Relaxed structures from a DFT study of Mn on Mo's site at the 1/2⟨111⟩ edge dislocation in Mo (Im-3m)

They can include metastable forms and reference structures, such as a clean host or a free molecule. Learned potentials proposed many of the starting structures, and made any amorphous part.

The defect in the dipole's cell (MnMo608), relaxed in PBEsol with the first 428 atoms held:
609
Lattice="39.4671 0 0 0.48 30.9928 -2.5555 0 0 7.6665" pbc="T T T"
Mo 0.737 15.525 -1.279
Mo 19.166 15.548 -1.276
Mo 3.352 15.666 -1.283
Mo 16.553 15.688 -1.271
Mo 5.978 15.79 -1.285
Mo 13.926 15.808 -1.269
Mo 8.623 15.868 -1.281
Mo 11.278 15.875 -1.274
Mo 3.249 20.169 -1.292
Mo 16.651 20.191 -1.264
Mo 5.921 20.255 -1.288
Mo 8.605 20.305 -1.281
Mo 11.294 20.31 -1.274
Mo 13.979 20.27 -1.267
Mo 3.116 24.606 -1.279
Mo 16.776 24.633 -1.279
Mo 5.853 24.684 -1.278
Mo 8.585 24.732 -1.278
Mo 11.314 24.739 -1.277
Mo 14.043 24.704 -1.277
Mo 39.632 28.833 -1.274
Mo 19.711 28.874 -1.284
Mo 2.982 28.958 -1.275
Mo 16.897 29.002 -1.282
Mo 5.782 29.067 -1.276
Mo 8.563 29.141 -1.276
Mo 14.105 29.103 -1.283
Mo 11.332 29.156 -1.281
Mo 7.921 9.15 -0.061
Mo 0.536 0.027 -0.001
Mo 17.433 0.123 -0.001
Mo 3.369 0.162 -0.002
Mo 6.193 0.287 -0.003
Mo 14.602 0.259 -0.001
Mo 8.998 0.365 -0.001
Mo 11.792 0.355 -0.001
Mo 26 4.092 0.002
Mo 28.751 4.053 -0.001
Mo 31.499 4.063 -0.003
Mo 34.255 4.121 -0.004
Mo 23.237 4.174 0.003
Mo 37.024 4.211 -0.005
Mo 0.342 4.321 -0.009
Mo 20.457 4.281 0.006
Mo 3.151 4.448 -0.015
Mo 17.654 4.41 0.012
Mo 6.005 4.602 -0.018
Mo 14.806 4.567 0.015
Mo 11.882 4.737 0
Mo 8.942 4.756 -0.001
Mo 26.061 8.509 -0.007
Mo 28.769 8.474 -0.003
Mo 31.477 8.481 0.001
Mo 34.185 8.527 0.005
Mo 23.36 8.578 -0.009
Mo 36.887 8.604 0.007
Mo 20.668 8.673 -0.008
Mo 39.581 8.703 0.005
Mo 2.783 8.817 0
Mo 17.996 8.785 -0.003
Mo 15.368 8.926 0.015
Mo 5.402 8.957 -0.021
Mo 10.372 9.237 0.008
Mo 36.768 13.08 0.011
Mo 20.845 13.179 -0.012
Mo 39.395 13.207 0.009
Mo 2.541 13.349 0.006
Mo 18.233 13.32 -0.008
Mo 5.145 13.5 0.004
Mo 15.631 13.474 -0.004
Mo 7.76 13.626 0.002
Mo 13.021 13.609 -0.001
Mo 10.391 13.67 0
Mo 2.426 17.883 -0.013
Mo 18.353 17.864 0.012
Mo 5.066 17.995 -0.012
Mo 15.719 17.981 0.014
Mo 7.724 18.072 -0.007
Mo 10.396 18.096 0.002
Mo 13.065 18.064 0.01
Mo 2.286 22.367 -0.008
Mo 15.813 22.448 0.007
Mo 18.508 22.36 0.006
Mo 4.986 22.452 -0.007
Mo 7.693 22.509 -0.004
Mo 10.401 22.529 0.001
Mo 13.109 22.507 0.004
Mo 2.124 26.756 0.004
Mo 18.688 26.756 -0.007
Mo 4.898 26.854 0.002
Mo 7.657 26.924 0.001
Mo 10.407 26.95 0
Mo 13.156 26.926 -0.003
Mo 15.914 26.857 -0.004
Mo 35.763 30.797 -0.001
Mo 21.696 30.924 -0.001
Mo 38.594 30.931 -0.001
Mo 12.836 9.119 0.058
Mo 4.847 6.682 1.25
Mo 7.726 6.818 1.226
Mo 30.587 1.847 1.276
Mo 25.041 1.926 1.281
Mo 27.819 1.855 1.279
Mo 33.362 1.905 1.274
Mo 22.242 2.038 1.281
Mo 36.157 2.006 1.274
Mo 38.969 2.127 1.272
Mo 19.421 2.17 1.283
Mo 2.33 2.26 1.269
Mo 16.58 2.319 1.285
Mo 5.179 2.408 1.269
Mo 8.033 2.543 1.271
Mo 13.721 2.477 1.281
Mo 10.875 2.571 1.279
Mo 25.12 6.316 1.276
Mo 27.85 6.268 1.276
Mo 30.578 6.262 1.276
Mo 33.309 6.298 1.277
Mo 22.385 6.396 1.278
Mo 36.044 6.367 1.277
Mo 19.643 6.496 1.283
Mo 38.785 6.46 1.275
Mo 2.066 6.567 1.267
Mo 16.886 6.612 1.296
Mo 14.068 6.742 1.31
Mo 11.056 6.852 1.3
Mo 27.882 10.699 1.27
Mo 30.571 10.69 1.277
Mo 33.258 10.725 1.284
Mo 22.534 10.842 1.262
Mo 25.2 10.752 1.264
Mo 35.934 10.801 1.29
Mo 38.594 10.906 1.29
Mo 1.764 11.03 1.288
Mo 19.887 10.957 1.265
Mo 17.268 11.093 1.27
Mo 4.369 11.178 1.281
Mo 14.681 11.264 1.281
Mo 6.945 11.353 1.271
Mo 12.107 11.42 1.286
Mo 9.524 11.462 1.274
Mo 20.036 15.499 1.276
Mo 1.608 15.573 1.275
Mo 17.425 15.642 1.284
Mo 4.225 15.71 1.271
Mo 6.857 15.822 1.271
Mo 14.804 15.772 1.287
Mo 9.509 15.879 1.276
Mo 12.163 15.86 1.284
Mo 1.477 20.097 1.264
Mo 4.138 20.201 1.263
Mo 14.872 20.248 1.29
Mo 17.538 20.157 1.291
Mo 6.814 20.276 1.27
Mo 9.502 20.311 1.276
Mo 12.19 20.302 1.284
Mo 1.288 24.542 1.279
Mo 4.029 24.635 1.277
Mo 17.689 24.604 1.276
Mo 6.765 24.704 1.276
Mo 9.495 24.739 1.278
Mo 12.223 24.732 1.278
Mo 14.953 24.684 1.278
Mo 20.653 28.828 1.27
Mo 1.106 28.876 1.282
Mo 3.917 28.997 1.28
Mo 17.833 28.961 1.272
Mo 6.712 29.097 1.28
Mo 12.255 29.145 1.275
Mo 15.033 29.074 1.272
Mo 9.486 29.154 1.278
Mo 37.95 4.246 2.55
Mo 1.275 4.361 2.545
Mo 4.096 4.495 2.539
Mo 6.971 4.659 2.537
Mo 26.964 8.493 2.55
Mo 21.564 8.639 2.547
Mo 24.26 8.552 2.547
Mo 6.254 9.014 2.521
Mo 8.748 9.203 2.507
Mo 21.718 13.135 2.542
Mo 19.102 13.271 2.546
Mo 0.676 17.796 2.544
Mo 3.303 17.923 2.542
Mo 5.95 18.025 2.544
Mo 3.185 22.398 2.547
Mo 5.887 22.475 2.549
Mo 19.617 26.718 2.547
Mo 1.48 0.072 2.554
Mo 18.378 0.075 2.554
Mo 4.312 0.206 2.554
Mo 15.544 0.216 2.554
Mo 7.13 0.321 2.553
Mo 12.727 0.331 2.556
Mo 9.93 0.373 2.554
Mo 24.16 4.143 2.558
Mo 26.917 4.074 2.557
Mo 29.666 4.051 2.554
Mo 32.417 4.078 2.552
Mo 35.176 4.148 2.552
Mo 21.386 4.243 2.561
Mo 18.592 4.365 2.566
Mo 15.761 4.51 2.57
Mo 12.871 4.684 2.567
Mo 9.923 4.78 2.555
Mo 29.671 8.472 2.554
Mo 32.38 8.492 2.558
Mo 35.087 8.55 2.561
Mo 37.787 8.635 2.562
Mo 1.008 8.739 2.56
Mo 18.882 8.746 2.551
Mo 3.665 8.86 2.552
Mo 16.235 8.876 2.562
Mo 13.665 9.045 2.599
Mo 11.18 9.222 2.593
Mo 37.646 13.12 2.566
Mo 0.801 13.253 2.564
Mo 3.409 13.399 2.561
Mo 16.498 13.422 2.551
Mo 6.015 13.547 2.559
Mo 13.892 13.569 2.553
Mo 8.635 13.652 2.557
Mo 11.269 13.661 2.556
Mo 19.227 17.82 2.566
Mo 16.6 17.945 2.569
Mo 13.952 18.041 2.567
Mo 8.614 18.086 2.55
Mo 11.287 18.092 2.56
Mo 16.712 22.421 2.562
Mo 8.596 22.52 2.553
Mo 11.304 22.526 2.557
Mo 14.012 22.491 2.56
Mo 39.732 26.682 2.562
Mo 3.05 26.791 2.558
Mo 16.837 26.826 2.55
Mo 5.819 26.882 2.557
Mo 8.574 26.938 2.556
Mo 11.323 26.948 2.554
Mo 14.074 26.907 2.552
Mo 36.706 30.841 2.555
Mo 22.642 30.876 2.555
Mo 39.539 30.976 2.555
Mo 28.742 1.844 3.833
Mo 25.969 1.896 3.836
Mo 31.511 1.86 3.83
Mo 34.292 1.935 3.829
Mo 23.177 1.997 3.836
Mo 37.092 2.045 3.829
Mo 20.364 2.124 3.837
Mo 0.443 2.17 3.827
Mo 3.277 2.308 3.824
Mo 17.53 2.267 3.84
Mo 14.674 2.425 3.839
Mo 6.132 2.458 3.825
Mo 8.98 2.568 3.826
Mo 11.822 2.555 3.837
Mo 26.031 6.296 3.831
Mo 28.759 6.262 3.831
Mo 31.488 6.269 3.831
Mo 34.22 6.318 3.832
Mo 23.297 6.366 3.832
Mo 36.957 6.397 3.832
Mo 0.233 6.494 3.828
Mo 20.558 6.461 3.835
Mo 2.987 6.605 3.816
Mo 17.809 6.572 3.845
Mo 5.788 6.724 3.801
Mo 8.73 6.847 3.791
Mo 26.093 10.73 3.821
Mo 28.778 10.691 3.827
Mo 31.467 10.697 3.834
Mo 34.152 10.747 3.842
Mo 23.421 10.809 3.817
Mo 36.823 10.834 3.845
Mo 20.767 10.916 3.819
Mo 39.476 10.945 3.845
Mo 18.138 11.045 3.824
Mo 2.636 11.076 3.842
Mo 5.231 11.236 3.833
Mo 15.54 11.203 3.832
Mo 7.805 11.399 3.826
Mo 12.967 11.376 3.841
Mo 10.387 11.468 3.835
Mo 39.334 15.478 3.833
Mo 2.48 15.62 3.828
Mo 18.296 15.595 3.837
Mo 15.679 15.732 3.841
Mo 5.101 15.752 3.825
Mo 7.739 15.848 3.828
Mo 13.045 15.837 3.841
Mo 10.394 15.881 3.835
Mo 2.362 20.134 3.819
Mo 18.423 20.121 3.846
Mo 5.028 20.23 3.821
Mo 15.762 20.221 3.846
Mo 7.709 20.293 3.827
Mo 10.398 20.313 3.834
Mo 13.085 20.288 3.841
Mo 2.202 24.575 3.833
Mo 18.602 24.572 3.83
Mo 4.942 24.661 3.832
Mo 7.675 24.72 3.832
Mo 10.405 24.741 3.833
Mo 13.133 24.72 3.833
Mo 15.864 24.66 3.832
Mo 38.689 28.789 3.839
Mo 2.045 28.918 3.836
Mo 18.771 28.919 3.827
Mo 4.851 29.034 3.835
Mo 15.964 29.04 3.828
Mo 7.638 29.122 3.835
Mo 13.179 29.128 3.829
Mo 10.409 29.159 3.832
Mo 15.018 6.695 3.86
Mo 12.106 6.833 3.881
Mo 19.324 0.027 5.11
Mo 2.425 0.117 5.11
Mo 5.254 0.248 5.109
Mo 16.488 0.17 5.109
Mo 8.065 0.348 5.109
Mo 13.663 0.298 5.111
Mo 10.86 0.369 5.109
Mo 25.081 4.116 5.113
Mo 27.834 4.061 5.111
Mo 30.582 4.054 5.108
Mo 33.335 4.097 5.107
Mo 22.313 4.207 5.115
Mo 36.099 4.179 5.106
Mo 19.526 4.322 5.119
Mo 38.878 4.283 5.103
Mo 2.211 4.403 5.099
Mo 5.047 4.546 5.093
Mo 16.71 4.458 5.126
Mo 13.843 4.626 5.127
Mo 7.948 4.712 5.099
Mo 10.895 4.772 5.108
Mo 25.16 8.528 5.103
Mo 27.866 8.482 5.106
Mo 30.574 8.474 5.11
Mo 33.283 8.508 5.114
Mo 22.462 8.607 5.102
Mo 35.988 8.576 5.117
Mo 19.774 8.708 5.104
Mo 38.685 8.668 5.117
Mo 1.898 8.776 5.114
Mo 17.114 8.829 5.112
Mo 4.54 8.907 5.101
Mo 14.512 8.981 5.139
Mo 7.095 9.082 5.061
Mo 9.574 9.234 5.087
Mo 22.594 13.093 5.096
Mo 19.972 13.224 5.099
Mo 38.521 13.163 5.121
Mo 1.672 13.3 5.119
Mo 4.277 13.45 5.115
Mo 17.365 13.37 5.104
Mo 14.762 13.523 5.107
Mo 6.886 13.59 5.114
Mo 12.146 13.64 5.111
Mo 9.513 13.667 5.112
Mo 1.55 17.84 5.099
Mo 17.478 17.906 5.124
Mo 4.184 17.96 5.098
Mo 14.837 18.013 5.123
Mo 6.836 18.051 5.101
Mo 9.504 18.094 5.109
Mo 12.177 18.081 5.118
Mo 1.388 22.334 5.103
Mo 4.085 22.426 5.103
Mo 17.611 22.392 5.118
Mo 6.79 22.494 5.105
Mo 9.499 22.527 5.11
Mo 12.207 22.519 5.113
Mo 14.913 22.471 5.117
Mo 1.196 26.72 5.116
Mo 3.974 26.824 5.113
Mo 17.761 26.792 5.105
Mo 6.739 26.905 5.112
Mo 9.491 26.947 5.111
Mo 12.239 26.94 5.108
Mo 14.993 26.884 5.107
Mo 23.587 30.829 5.11
Mo 37.65 30.886 5.111
Mo 20.75 30.972 5.11
Mo 12.011 9.179 5.168
Mo 6.746 6.771 6.35
Mo 29.665 1.842 6.388
Mo 26.895 1.872 6.391
Mo 32.435 1.88 6.385
Mo 24.11 1.959 6.391
Mo 35.223 1.969 6.385
Mo 21.304 2.08 6.392
Mo 38.03 2.085 6.383
Mo 1.385 2.214 6.382
Mo 18.477 2.218 6.394
Mo 4.227 2.357 6.38
Mo 15.628 2.372 6.396
Mo 7.084 2.505 6.384
Mo 12.77 2.521 6.391
Mo 9.927 2.575 6.386
Mo 24.209 6.34 6.387
Mo 26.94 6.28 6.386
Mo 29.668 6.26 6.387
Mo 32.398 6.281 6.387
Mo 35.132 6.341 6.387
Mo 21.472 6.427 6.389
Mo 37.871 6.428 6.387
Mo 1.149 6.53 6.381
Mo 18.727 6.533 6.397
Mo 3.913 6.644 6.367
Mo 15.956 6.653 6.412
Mo 13.098 6.794 6.433
Mo 9.837 6.851 6.375
Mo 26.987 10.712 6.378
Mo 29.674 10.688 6.385
Mo 32.363 10.709 6.392
Mo 24.31 10.779 6.374
Mo 35.044 10.772 6.399
Mo 21.649 10.878 6.373
Mo 37.71 10.868 6.401
Mo 0.888 10.987 6.401
Mo 19.011 11 6.377
Mo 3.505 11.125 6.396
Mo 16.403 11.146 6.383
Mo 6.089 11.297 6.385
Mo 13.826 11.325 6.396
Mo 8.665 11.438 6.381
Mo 11.248 11.452 6.396
Mo 29.683 19.532 -1.28
Mo 27.111 19.63 -1.291
Mo 32.255 19.616 -1.267
Mo 24.539 19.8 -1.281
Mo 34.828 19.776 -1.278
Mo 37.427 19.932 -1.288
Mo 21.939 19.957 -1.27
Mo 0.592 20.059 -1.292
Mo 19.308 20.084 -1.266
Mo 27.987 24.142 -1.321
Mo 25.064 24.304 -1.306
Mo 34.285 24.281 -1.25
Mo 22.269 24.426 -1.294
Mo 37.084 24.397 -1.263
Mo 19.517 24.538 -1.283
Mo 39.839 24.507 -1.275
Mo 28.261 28.433 -1.283
Mo 31.089 28.424 -1.274
Mo 33.938 28.54 -1.275
Mo 25.41 28.566 -1.282
Mo 22.548 28.73 -1.286
Mo 36.797 28.696 -1.271
Mo 31.348 24.13 -1.236
Mo 28.785 12.912 -0.007
Mo 31.459 12.916 0.004
Mo 26.12 12.96 -0.013
Mo 34.121 12.98 0.009
Mo 23.473 13.057 -0.015
Mo 28.804 17.344 -0.001
Mo 26.182 17.436 0.002
Mo 31.436 17.351 -0.004
Mo 34.052 17.466 -0.004
Mo 23.578 17.583 0.003
Mo 36.657 17.61 -0.006
Mo 20.972 17.73 0.008
Mo 39.268 17.753 -0.011
Mo 28.888 21.768 -0.03
Mo 26.418 21.953 -0.046
Mo 33.791 21.999 0.035
Mo 23.847 22.126 -0.009
Mo 36.394 22.146 0.004
Mo 21.196 22.255 0.002
Mo 39.059 22.263 -0.005
Mo 30.156 26.196 0.001
Mo 27.234 26.29 -0.004
Mo 33.103 26.345 0.01
Mo 24.319 26.487 -0.016
Mo 35.978 26.508 0.015
Mo 21.486 26.633 -0.012
Mo 38.799 26.641 0.008
Mo 30.145 30.622 -0.001
Mo 27.351 30.663 -0.002
Mo 32.942 30.679 0.001
Mo 24.534 30.78 -0.001
Mo 31.293 21.807 0.098
Mo 26.016 24.255 1.238
Mo 27.909 15.143 1.27
Mo 30.563 15.124 1.277
Mo 25.269 15.231 1.267
Mo 33.215 15.184 1.284
Mo 35.844 15.298 1.283
Mo 22.648 15.359 1.271
Mo 38.462 15.433 1.279
Mo 27.97 19.586 1.275
Mo 30.535 19.557 1.287
Mo 33.109 19.667 1.29
Mo 25.404 19.751 1.276
Mo 35.689 19.836 1.273
Mo 22.812 19.911 1.282
Mo 20.189 20.044 1.289
Mo 38.301 19.976 1.267
Mo 29.087 24.055 1.3
Mo 32.372 24.189 1.326
Mo 35.226 24.32 1.304
Mo 23.195 24.386 1.258
Mo 38.005 24.435 1.287
Mo 20.433 24.502 1.271
Mo 29.205 28.414 1.275
Mo 26.362 28.514 1.273
Mo 32.037 28.451 1.282
Mo 34.894 28.595 1.283
Mo 23.499 28.678 1.27
Mo 37.745 28.743 1.284
Mo 27.007 12.938 2.543
Mo 24.352 13.02 2.541
Mo 32.307 17.384 2.55
Mo 37.526 17.66 2.547
Mo 27.336 21.918 2.493
Mo 24.741 22.079 2.535
Mo 0.489 22.299 2.549
Mo 25.277 26.429 2.538
Mo 22.425 26.588 2.541
Mo 29.677 12.906 2.552
Mo 32.348 12.933 2.562
Mo 35.006 13.009 2.565
Mo 29.68 17.335 2.553
Mo 27.055 17.395 2.557
Mo 24.445 17.532 2.557
Mo 34.92 17.513 2.55
Mo 21.842 17.682 2.561
Mn 29.687 21.592 2.553
Mo 32.034 21.899 2.617
Mo 34.623 22.056 2.576
Mo 22.092 22.216 2.555
Mo 37.271 22.189 2.554
Mo 19.407 22.326 2.56
Mo 28.208 26.234 2.553
Mo 31.133 26.222 2.555
Mo 34.069 26.403 2.573
Mo 36.923 26.555 2.568
Mo 28.284 30.639 2.554
Mo 31.074 30.631 2.555
Mo 25.476 30.736 2.555
Mo 33.878 30.713 2.556
Mo 28.794 15.127 3.828
Mo 31.449 15.137 3.835
Mo 26.145 15.194 3.822
Mo 34.092 15.218 3.84
Mo 23.52 15.315 3.825
Mo 36.718 15.341 3.837
Mo 20.906 15.453 3.83
Mo 28.83 19.565 3.82
Mo 31.395 19.575 3.832
Mo 26.258 19.685 3.818
Mo 33.963 19.728 3.832
Mo 23.678 19.86 3.835
Mo 36.555 19.886 3.826
Mo 21.066 20.002 3.841
Mo 39.178 20.019 3.82
Mo 30.23 24.05 3.802
Mo 26.971 24.204 3.786
Mo 24.124 24.344 3.807
Mo 21.349 24.465 3.822
Mo 38.922 24.471 3.838
Mo 30.145 28.411 3.835
Mo 27.313 28.466 3.828
Mo 32.986 28.493 3.837
Mo 24.453 28.624 3.826
Mo 35.847 28.646 3.84
Mo 21.6 28.78 3.825
Mo 33.329 24.234 3.874
Mo 36.157 24.359 3.852
Mo 28.078 21.82 5.01
Mo 27.895 12.92 5.101
Mo 30.569 12.91 5.112
Mo 25.236 12.989 5.097
Mo 33.236 12.952 5.118
Mo 35.888 13.045 5.122
Mo 30.556 17.34 5.107
Mo 27.925 17.359 5.111
Mo 33.181 17.422 5.105
Mo 25.312 17.483 5.111
Mo 22.71 17.632 5.115
Mo 35.788 17.562 5.104
Mo 38.396 17.706 5.101
Mo 20.101 17.776 5.12
Mo 30.486 21.763 5.132
Mo 25.576 22.022 5.076
Mo 35.517 22.101 5.119
Mo 22.969 22.172 5.105
Mo 38.166 22.228 5.107
Mo 20.304 22.291 5.114
Mo 29.187 26.199 5.107
Mo 32.109 26.271 5.112
Mo 26.241 26.367 5.1
Mo 23.369 26.539 5.095
Mo 35.027 26.458 5.125
Mo 37.863 26.599 5.122
Mo 20.55 26.676 5.101
Mo 29.214 30.625 5.111
Mo 32.006 30.65 5.111
Mo 26.415 30.697 5.109
Mo 34.819 30.754 5.111
Mo 32.954 21.929 5.158
Mo 29.679 15.117 6.386
Mo 27.027 15.168 6.379
Mo 32.331 15.16 6.393
Mo 24.393 15.27 6.38
Mo 34.969 15.256 6.394
Mo 21.777 15.406 6.383
Mo 37.59 15.387 6.391
